Relaxed structures: F-43m GaP(110) on P21/m HfSe3(001)

1 cell of GaP(110) on 1 of HfSe3(001), with [1-10] along [010]; the film is strained by −1.1% and −3.1% in the plane and +1.1% along its normal. The learned potential PET-MAD placed the film on the substrate, for up to three pairs of terminations. DFT then relaxed up to 6 Å on each side of the interface, with the rest of the substrate held and the rest of the film rigid, and the same atoms of each slab alone.

The strained slab of F-43m GaP(110) alone (10 Ga and 10 P atoms), relaxed in r2SCAN+rVV10:
20
Lattice="3.723 0 0 0 5.3766 0 0 0 32" pbc="T T F"
P 0.932 2.916 7.025
Ga 2.794 4.079 7.663
Ga 0.933 1.791 9.113
P 2.795 0.404 9.22
P 0.933 3.066 11.119
Ga 2.795 4.452 11.165
P 2.795 0.399 13.086
Ga 0.933 1.776 13.085
P 0.934 3.087 15.028
Ga 2.794 4.464 15.028
P 2.795 0.399 16.971
Ga 0.933 1.776 16.97
P 0.934 3.087 18.913
Ga 2.794 4.464 18.913
Ga 0.937 1.757 20.825
P 2.797 0.374 20.872
P 0.939 3.081 22.768
Ga 2.801 4.463 22.872
Ga 0.935 1.386 24.335
P 2.797 0.224 24.959
